Relaxed structures from a DFT study of gaseous BiPh; name: phenylbismuth

They can include metastable forms and fragments. An ion may have rearranged or come apart. Learned potentials proposed many of the starting structures.

The neutral form of BiPh (1 Bi, 6 C and 5 H atoms, triplet), relaxed in ωB97X-D3(BJ):
12
pbc="F F F"
Bi 2.887 -1.354 -1.499
C -0.028 -0.143 -1.335
C -1.167 0.39 -0.744
C -1.219 0.571 0.633
C -0.127 0.217 1.416
C 1.012 -0.317 0.824
C 1.075 -0.505 -0.559
H -0.003 -0.278 -2.412
H -2.017 0.665 -1.361
H -2.108 0.988 1.094
H -0.161 0.357 2.492
H 1.857 -0.589 1.45

The cation of BiPh (1 Bi, 6 C and 5 H atoms, charge +1, doublet), relaxed in ωB97X-D3(BJ):
12
pbc="F F F"
Bi 0.179 3.422 0.092
C 1.13 0.531 0.547
C 1.052 -0.848 0.507
C -0.076 -1.459 -0.04
C -1.133 -0.705 -0.549
C -1.067 0.675 -0.514
C 0.068 1.306 0.035
H 2.008 1.009 0.972
H 1.862 -1.451 0.898
H -0.133 -2.542 -0.069
H -2.001 -1.199 -0.969
H -1.889 1.263 -0.91

The anion of BiPh (1 Bi, 6 C and 5 H atoms, charge -1, doublet), relaxed in ωB97X-D3(BJ):
12
pbc="F F F"
Bi 0.196 3.587 0.11
C 1.103 0.517 0.536
C 1.032 -0.873 0.498
C -0.083 -1.503 -0.045
C -1.12 -0.723 -0.547
C -1.038 0.666 -0.502
C 0.072 1.327 0.041
H 1.98 0.995 0.963
H 1.852 -1.468 0.894
H -0.143 -2.587 -0.076
H -1.998 -1.2 -0.975
H -1.855 1.262 -0.898
